Relaxed structures: amorphous Ge25Sb20S55

A learned potential made each cell by melting and quenching, and DFT then relaxed it at 0 K.

A cell of the glass, with its volume free (25 Ge, 55 S and 20 Sb atoms), relaxed in r2SCAN+rVV10:
100
Lattice="13.9624 0 0 0 13.9624 0 0 0 13.9624" pbc="T T T"
Ge 0.572 5.223 0.427
Ge 1.942 10.561 0.385
S 0.004 11.703 0.392
S 10.767 10.375 0.453
Sb 6.168 4.166 0.752
S 5.629 10.093 0.909
Ge 4.054 11.67 1.095
S 6.196 6.589 1.181
Sb 10.011 5.409 1.355
Ge 0.523 1.988 1.533
S 1.901 3.716 1.462
S 8.355 3.54 1.598
S 13.256 6.276 1.93
S 1.852 8.932 1.893
Ge 7.869 0.544 2.039
S 8.186 11.993 2.304
S 12.556 2.62 2.468
Sb 12.077 10.036 2.54
S 1.316 0.353 2.766
Sb 6.65 9.638 3.08
S 3.75 12.361 3.196
S 11.703 12.385 3.291
Ge 12.822 4.702 3.493
S 6.153 1.066 3.63
S 4.534 8.08 3.624
S 10.181 8.838 3.552
S 10.641 5.048 3.74
S 9.536 0.813 3.936
Ge 9.585 12.442 3.94
Sb 1.48 10.231 3.968
Sb 13.586 0.701 4.582
Sb 5.491 11.608 4.807
Sb 6.052 6.454 4.859
S 0.711 8.003 4.904
Ge 7.685 1.529 5.133
Ge 3.797 9.59 5.172
S 0.975 2.718 5.492
S 7.797 3.691 5.566
Ge 0.154 4.96 5.653
S 4.132 5.169 5.76
S 9.017 11.472 5.86
Sb 10.232 9.286 5.965
S 12.384 10.509 6.188
S 0.957 13.341 6.259
S 11.424 2.191 6.441
S 6.69 8.005 6.472
Ge 13.828 8.902 6.75
Sb 3.903 1.107 6.94
S 7.521 0.307 6.977
Ge 12.039 4.302 6.969
Ge 3.303 8.688 7.4
S 12.545 7.316 7.637
Sb 1.12 1.389 7.672
S 10.195 5.343 7.756
Sb 3.061 6.019 7.768
S 1.43 9.918 7.924
Sb 8.013 4.166 8.016
S 11.688 13.187 8.134
S 4.206 13.02 8.253
S 4.968 2.794 8.378
Ge 11.075 1.324 8.473
Ge 8.633 1.59 8.492
S 13.374 4.129 8.932
S 4.498 9.668 9.043
S 4.896 5.936 9.423
S 7.794 8.259 9.417
Sb 8.041 12.118 9.749
Ge 5.613 7.971 9.909
Sb 12.71 6.364 9.981
S 10.77 8.904 10.13
Ge 10.692 12.539 10.054
S 1.064 7.151 10.252
Ge 3.931 13.743 10.336
S 7.68 0.603 10.374
Sb 12.456 10.629 10.51
Sb 12.328 2.332 10.567
Sb 4.674 2.356 10.777
S 1.77 13.461 10.975
S 2.303 3.069 11.079
Ge 8.804 9.053 11.248
Sb 9.909 3.778 11.314
S 5.085 12.229 11.543
S 11.04 0.071 11.72
S 8.305 11.1 11.993
S 5.323 8.264 12.109
S 2.211 9.802 12.248
Ge 1.892 1.265 12.333
Ge 9.09 1.329 12.349
S 6.75 4.75 12.348
Ge 1.108 7.876 12.363
S 13.152 4.613 12.772
Ge 6.796 6.884 13.022
S 8.868 7.727 13.033
S 13.03 8.128 13.213
Ge 12.59 10.355 13.15
S 13.955 1.203 13.462
S 3.759 1.344 13.648
S 2.267 6.44 13.601
Sb 5.388 13.465 13.661
Ge 11.274 3.455 13.796

A cell of the glass, with its volume free (25 Ge, 55 S and 20 Sb atoms), relaxed in r2SCAN+rVV10:
100
Lattice="13.8756 0 0 0 13.8756 0 0 0 13.8756" pbc="T T T"
Sb 1.123 6.085 0.014
S 1.889 12.468 0.009
S 12.656 0.818 0.057
S 2.801 7.796 0.163
S 3.001 4.213 0.252
S 6.493 2.846 0.426
S 4.549 0.314 1.217
Sb 8.06 1.091 1.151
S 7.627 11.389 1.298
S 13.174 9.034 1.39
Ge 9.488 10.112 1.385
S 9.332 7.939 1.512
Sb 0.627 1.605 1.632
Sb 11.145 13.382 1.577
S 4.215 10.347 1.684
Ge 3.319 12.426 1.71
Ge 9.227 4.557 1.816
S 13.18 3.626 1.999
Sb 12.945 11.341 2.5
S 9.5 2.479 2.565
Sb 6.924 5.67 2.631
Ge 6.102 10.618 2.842
S 10.935 5.449 2.935
Ge 11.085 7.727 3.015
S 10.567 10.835 3.239
Sb 3.779 5.063 3.329
S 0.835 6.616 3.347
S 2.177 12.569 3.614
S 12.372 0.088 3.744
S 5.801 3.679 3.671
Ge 0.361 4.523 3.772
S 6.58 8.814 3.929
S 2.208 3.233 3.999
S 5.881 12.388 4.159
S 8.92 13.709 4.767
Sb 2.282 8.777 4.977
S 0.002 9.896 4.979
Ge 3.833 12.275 5.106
Ge 7.443 5.794 5.268
S 4.037 6.283 5.505
Ge 10.97 13.671 5.505
S 13.116 4.505 5.727
S 9.23 7.401 5.653
S 9.134 4.252 5.983
Sb 12.947 6.973 6.011
S 4.116 0.358 6.093
Sb 8.062 9.688 6.064
S 3.435 10.541 6.441
S 11.219 11.634 6.437
Ge 7.559 0.142 6.648
Ge 2.292 5.226 6.783
Ge 13.372 11.167 6.779
S 11.516 1.462 6.91
S 1.367 7.497 6.973
S 0.676 12.971 7.171
Ge 7.913 2.643 7.303
S 6.183 8.748 7.276
Ge 5.887 5.799 7.403
Ge 9.657 5.971 7.483
S 5.894 3.456 7.577
S 2.567 2.149 8.182
Ge 3.616 0.054 8.291
S 9.243 9.56 8.446
S 13.36 9.666 8.419
S 8.983 13.218 8.368
Sb 11.994 6.053 8.707
Ge 10.322 1.053 8.798
S 3.253 5.596 8.946
Ge 2.022 12.043 8.929
S 7.965 6.09 8.964
S 9.185 2.904 9.235
Ge 7.44 8.412 9.17
Sb 6.563 12.003 9.348
Sb 0.054 1.346 9.441
S 5.463 0.334 9.584
Ge 2.761 3.615 9.87
Sb 11.836 10.637 10.092
Sb 10.7 7.96 10.517
S 4.694 10.589 10.539
S 11.654 0.579 10.554
S 1.259 13.537 10.704
Ge 5.542 8.33 10.967
S 4.564 3.187 11.141
Sb 0.467 3.567 11.295
S 7.798 12.085 11.432
Sb 2.664 7.176 11.626
S 13.574 10.574 11.87
Ge 4.258 5.105 12.301
Sb 7.68 3.715 12.36
Ge 11.217 2.303 12.473
S 12.083 7.32 12.515
Sb 5.878 11.236 12.741
Sb 3.451 0.221 12.755
S 9.252 1.093 12.824
S 6.289 5.797 12.86
S 6.524 8.918 12.957
Ge 1.858 2.366 13.244
Ge 12.341 9.388 13.261
S 10.477 10.716 13.345
S 9.65 4.75 13.478

A cell of the glass, with its volume free (25 Ge, 55 S and 20 Sb atoms), relaxed in r2SCAN+rVV10:
100
Lattice="13.8202 0 0 0 13.8202 0 0 0 13.8202" pbc="T T T"
S 6.465 6.512 0.236
Sb 7.474 2.362 0.347
Ge 10.73 9.07 0.262
Ge 4.539 5.292 0.417
Sb 3.266 10.909 0.385
S 10.652 5.286 0.663
S 7.639 12.426 0.776
S 11.156 11.062 1.151
S 11.09 1.695 1.396
Ge 12.369 3.758 1.381
S 0.159 6.781 1.428
S 0.927 0.673 1.501
Ge 2.148 2.528 1.781
S 4.302 2.282 2.088
Sb 11.144 7.132 2.22
Sb 8.273 4.819 2.285
Sb 9 11.03 2.373
S 4.148 5.861 2.856
Sb 4.222 11.945 2.955
Ge 9.719 2.676 3.081
S 5.498 9.795 3.116
S 9.024 6.941 3.449
S 1.396 3.563 3.545
Sb 2.602 7.661 3.528
S 9.946 12.908 3.646
S 2.128 11.08 4.024
Ge 3.832 3.636 4.075
Sb 8.229 0.786 4.248
S 6.852 3.881 4.261
Sb 13.782 6.328 4.268
S 13.309 13.488 4.538
S 11.295 3.091 4.654
Ge 6.316 10.178 5.127
S 3.003 0.556 5.183
S 12.919 8.59 5.219
S 8.527 9.895 5.172
Ge 1.451 12.756 5.333
Sb 6.815 5.924 5.587
S 5.846 12.255 5.673
Ge 3.684 7.63 6.016
Sb 10.09 1.76 6.338
S 4.445 5.52 6.339
Ge 12.033 13.647 6.395
Sb 8.992 11.917 6.559
S 12.793 5.592 6.73
S 5.508 8.84 6.729
S 1.707 3.554 6.978
S 5.834 1.624 7.065
Ge 12.107 7.716 7.107
S 9.873 7.782 7.08
S 11.38 11.583 7.052
Ge 3.885 0.441 7.294
S 8 4.715 7.419
S 1.188 12.076 7.458
S 2.152 8.119 7.636
Ge 0.064 0.228 8.035
Sb 5.017 12.01 8.13
Ge 2.013 1.737 8.233
S 8.172 10.468 8.412
Ge 9.054 6.315 8.591
Sb 0.331 4.697 8.664
S 12.599 2.801 8.826
Ge 3.223 9.879 8.788
Ge 5.68 6.722 8.953
S 12.803 8.678 9.014
Ge 6.539 1.17 9.169
S 8.638 0.183 9.293
Ge 10.385 3.291 9.468
S 10.801 5.584 9.732
S 7.696 7.234 10.094
Ge 8.505 11.886 10.073
S 4.937 0.108 10.159
S 6.956 3.094 10.187
S 4.27 5.192 10.222
S 4.595 8.571 10.24
S 13.262 13.727 10.231
S 2.098 2.585 10.329
Sb 10.665 8.971 10.395
Sb 2.727 6.966 10.63
S 2.254 10.554 10.814
Sb 13.734 11.203 10.941
S 10.474 11.44 10.989
S 6.697 11.575 11.319
Ge 0.532 1.52 11.541
S 10.734 3.147 11.923
S 13.534 5.363 11.907
Sb 5.473 2.929 12.173
S 12.183 8.733 12.347
Sb 7.587 4.904 12.595
Ge 12.94 3.292 12.741
Sb 9.826 1.119 13.083
S 2.93 7.041 13.205
S 8.629 8.926 13.192
S 0.047 12.025 13.249
S 3.608 13.141 13.155
Ge 1.47 13.775 13.247
Ge 7.201 10.687 13.283
S 1.934 3.601 13.606
Ge 1.131 5.726 13.618
S 5.254 9.618 13.591

A cell of the glass, with its volume free (25 Ge, 55 S and 20 Sb atoms), relaxed in r2SCAN+rVV10:
100
Lattice="13.8926 0 0 0 13.8926 0 0 0 13.8926" pbc="T T T"
S 10.891 4.72 0.142
S 1.744 5.925 0.439
Sb 13.324 8.261 0.518
Ge 4.682 3.015 0.736
Sb 8.745 0.987 0.796
S 8.982 7.672 0.876
S 5.674 12.658 1.207
S 8.767 11.173 1.358
S 5.06 5.108 1.479
S 13.818 3.089 1.625
S 11.938 10.028 1.561
S 2.043 13.368 1.729
Ge 10.084 5.984 1.844
S 1.447 9.55 1.796
Sb 10.608 12.883 1.789
Ge 9.862 9.341 2.049
S 5.698 9.612 2.235
Ge 4.153 13.615 2.462
S 4.593 1.906 2.688
S 11.991 6.66 2.876
Ge 6.817 11.52 3.056
Sb 0.815 11.714 3.058
Sb 1.79 3.667 3.186
S 10.906 2.855 3.499
S 7.518 3.305 3.647
Ge 5.861 4.819 3.556
Ge 9.41 4.495 3.737
Ge 5.608 8.341 4.019
S 7.019 6.624 4.085
S 3.473 7.733 4.116
S 9.449 9.078 4.205
S 4.372 13.099 4.606
S 13.133 0.764 4.792
Sb 0.594 5.769 4.807
Ge 2.762 11.548 5.017
S 9.627 13.479 4.962
Sb 11.208 7.508 5.065
S 4.398 4.247 5.183
S 12.397 10.683 5.253
Sb 1.432 1.711 5.363
Ge 11.845 2.501 5.547
Ge 3.117 6.074 5.619
S 9.859 5.528 5.678
S 6.258 9.478 5.832
Ge 10.78 11.964 6.163
Ge 0.018 3.746 6.423
S 6.791 1.333 6.492
S 0.927 8.667 6.498
Ge 4.271 10.221 6.478
S 1.606 12.483 6.73
Ge 8.881 0.522 6.92
S 10.245 2.344 7.16
S 9.246 10.739 7.168
Sb 13.763 10.832 7.366
Ge 7.134 3.558 7.517
S 12.029 13.088 7.638
S 3.656 6.637 7.741
Ge 2.804 8.702 7.662
S 5.018 11.771 7.932
Ge 4.877 1.267 8.185
S 4.987 3.511 8.525
S 0.208 4.549 8.514
Sb 8.582 12.433 8.83
S 9.421 7.722 8.977
S 13.798 1.203 9.408
Sb 7.57 6.248 9.638
S 2.462 9.635 9.698
Ge 3.91 11.382 9.837
Ge 11.172 12.566 9.798
S 11.741 10.262 9.861
S 6.54 0.69 9.993
Ge 7.125 10.068 10.015
Sb 1.39 3.01 10.068
Sb 7.682 2.873 10.202
S 5.87 7.964 10.221
S 10.872 4.487 10.287
Sb 0.35 12.841 10.329
Sb 10.419 2.04 10.529
Ge 10.179 8.955 10.704
S 2.852 13.112 10.753
S 5.499 11.132 11.381
S 13.849 3.93 11.913
S 8.568 9.847 11.891
S 11.507 7.574 11.961
Ge 10.314 5.676 12.084
S 8.08 5.843 12.062
Sb 2.587 6.728 12.117
S 4.724 5.563 12.174
Sb 5.759 0.235 12.425
S 0.317 9.373 12.375
Ge 5.984 7.54 12.64
S 0.02 13.072 12.757
S 8.078 13.447 12.76
Sb 11.404 12.772 12.87
S 6.34 2.545 13.236
Sb 11.173 1.686 13.298
S 2.901 2.546 13.343
S 3.681 8.514 13.388
Sb 2.181 10.52 13.453
Ge 1.114 3.84 13.811

A cell of the glass, with its volume free (25 Ge, 55 S and 20 Sb atoms), relaxed in r2SCAN+rVV10:
100
Lattice="13.8465 0 0 0 13.8465 0 0 0 13.8465" pbc="T T T"
S 0.885 4.743 0.025
S 0.516 0.14 0.244
S 4.415 9.41 0.378
Ge 2.981 11.103 0.51
S 10.598 12.646 0.945
Ge 2.758 5.457 1.034
Sb 11.213 10.271 0.961
S 11.239 6.957 1.118
S 0.993 10.543 1.398
S 4.092 12.78 1.411
Ge 11.272 4.659 1.536
Sb 2.516 0.886 1.558
Ge 8.809 4.586 1.85
S 1.815 7.338 1.822
Ge 3.693 8.458 2.285
S 9.142 9.586 2.345
S 7.221 3.102 2.391
S 13.758 2.331 2.633
S 3.53 4.072 2.582
S 5.36 7.131 2.839
Ge 10.072 7.583 2.907
S 7.051 13.587 3.032
S 10.325 1.7 3.086
S 8.475 6.171 3.458
Sb 12.678 0.33 3.582
Sb 13.03 4.494 3.609
Ge 1.507 10.934 3.56
Ge 8.21 1.564 3.693
S 3.604 10.092 3.822
S 11.835 11.148 3.909
Ge 9.375 11.561 3.885
S 1.366 13.084 3.939
Ge 4.215 5.625 4.074
S 4.218 1.417 4.493
Sb 5.305 13.048 4.683
S 11.3 7.478 4.799
S 2.379 6.49 4.949
S 0.755 9.381 5.024
Ge 12.388 9.403 5.066
S 5.605 4.526 5.394
Sb 11.103 3.397 5.532
S 8.428 10.367 5.651
S 7.938 1.908 5.919
S 1.213 2.629 6.077
Sb 12.991 1.299 6.337
S 5.63 8.124 6.268
Ge 3.005 1.319 6.392
S 10.423 13.179 6.639
Ge 6.819 0.1 6.667
Ge 6.229 6.091 6.893
S 2.721 12.99 6.901
S 8.439 6.058 7.096
Ge 8.406 12.103 7.058
S 13.839 6.919 7.226
S 11.723 9.689 7.299
Sb 2.357 6.021 7.386
Sb 3.613 8.714 7.535
S 11.425 4.835 7.628
S 4.073 2.405 8.024
Sb 12.154 12.193 7.987
S 5.504 10.999 8.312
Sb 9.238 4.144 8.43
Ge 13.341 8.567 8.574
Ge 5.537 0.82 8.669
S 5.226 5.458 8.794
S 8.566 8.797 9.094
Sb 3.841 12.655 9.097
S 1.123 9.916 9.316
Ge 8.472 11.045 9.28
S 8.812 0.564 9.592
S 12.203 2.563 9.85
Sb 4.794 7.571 9.925
S 10.721 11.473 9.915
S 0.624 0.022 10.372
S 2.555 4.29 10.523
S 12.294 8.182 10.481
Ge 6.947 1.22 10.703
S 9.773 5.277 10.767
S 6.799 3.498 10.907
Sb 6.338 11.202 10.974
Ge 10.388 13.581 11.021
Sb 12.184 4.62 11.211
Sb 7.345 8.349 11.159
Ge 12.573 1.076 11.549
Sb 0.358 9.325 11.634
Sb 2.659 6.429 11.661
S 2.679 11.454 12.162
Sb 1.483 2.883 12.292
Ge 8.501 3.991 12.253
S 12.96 11.341 12.31
Ge 0.856 12.762 12.257
S 9.912 9.96 12.699
Sb 5.893 0.251 12.898
Ge 9.462 12.176 12.897
S 9.657 2.283 13.049
S 4.323 5.859 13.345
S 3.531 2.166 13.392
S 7.269 11.998 13.362
Ge 11.824 3.091 13.478
S 7.885 5.473 13.793

A cell of the glass, with its volume free (25 Ge, 55 S and 20 Sb atoms), relaxed in r2SCAN+rVV10:
100
Lattice="13.776 0 0 0 13.776 0 0 0 13.776" pbc="T T T"
Sb 11.496 2.53 0.019
S 9.047 3.28 0.116
Sb 8.201 10.7 0.448
Ge 11.709 12.627 0.657
S 8.702 8.279 0.756
Sb 11.118 8.509 0.835
Sb 7.212 1.103 0.938
Sb 3.361 0.434 1.046
S 4.42 2.726 1.022
Ge 5.341 6.823 1.281
Sb 2.73 10.438 1.457
S 3.168 6.308 1.618
S 5.53 12.922 1.581
S 13.268 4.726 1.718
S 9.171 13.592 1.829
S 6.741 5.253 2.059
S 10.139 5.812 2.25
S 5.735 8.783 2.35
S 0.609 11.356 2.291
Sb 1.102 3.054 2.608
Ge 2.456 8.097 2.748
S 0.249 7.724 2.846
S 11.197 9.782 2.972
Sb 12.969 0.891 3.16
Ge 4.884 2.581 3.241
Sb 8.471 11.62 3.204
S 7.037 1.905 3.291
Ge 11.814 4.735 3.436
Ge 13.352 9.746 3.474
S 3.468 1.083 3.938
S 3.708 11.458 4.141
Sb 5.833 12.935 4.067
Ge 6.42 5.509 4.238
Ge 9.625 6.479 4.322
Ge 6.448 7.973 4.347
Sb 10.887 2.409 4.49
S 8.657 8.451 4.518
S 0.843 4.097 4.84
S 4.679 4.235 4.769
S 3.124 7.823 4.887
S 11.677 6.282 5.148
S 0.415 0.339 5.198
S 8.299 4.933 5.313
S 10.737 12.834 5.516
Ge 3.886 9.806 5.606
S 13.53 10.336 5.6
S 6.019 9.338 6.043
Ge 0.281 2.338 6.131
Sb 11.134 10.489 6.425
S 11.914 2.672 6.695
S 8.329 1.399 6.92
Ge 9.564 13.4 7.324
S 2.76 10.338 7.433
Sb 2.79 12.855 7.428
S 8.352 11.456 7.66
S 1.753 2.28 7.805
Sb 0.44 7.771 7.784
Sb 2.692 4.554 7.878
S 5.146 13.317 7.934
S 11.836 7.698 8.195
S 12.265 11.323 8.456
S 8.716 8.09 8.603
S 0.622 5.462 8.942
Sb 8.92 5.636 8.854
S 6.469 5.707 8.933
Ge 7.352 1.391 9.125
S 5.776 10.005 9.058
Ge 10.784 12.714 9.391
Ge 5.894 3.57 9.475
S 1.8 12.882 9.713
Ge 5.387 12.055 9.817
Sb 4.101 8.375 9.924
S 0.747 9.001 9.871
Ge 8.783 11.342 9.908
S 3.698 4.024 10.012
S 9.339 2.48 10.073
S 12.997 1.799 10.176
Ge 12.148 8.696 10.334
Sb 8.879 8.818 10.919
S 7.235 12.614 10.985
Ge 12.229 13.685 11.111
Ge 1.192 6.429 11.236
Ge 3.396 12.348 11.209
Ge 1.414 2.01 11.323
Sb 12.188 4.102 11.301
S 9.204 5.7 11.36
Ge 8.421 3.601 11.747
Ge 6.136 8.307 11.714
S 6.263 3.264 11.766
S 12.716 6.802 11.786
Ge 3.329 9.98 11.919
S 0.721 4.182 12.234
S 4.154 0.338 12.383
S 10.657 0.383 12.73
Sb 0.207 12.592 12.787
S 5.815 6.416 12.956
S 5.277 9.967 13.087
S 1.675 9.284 13.243
S 10.635 10.763 13.337
S 0.481 1.196 13.446
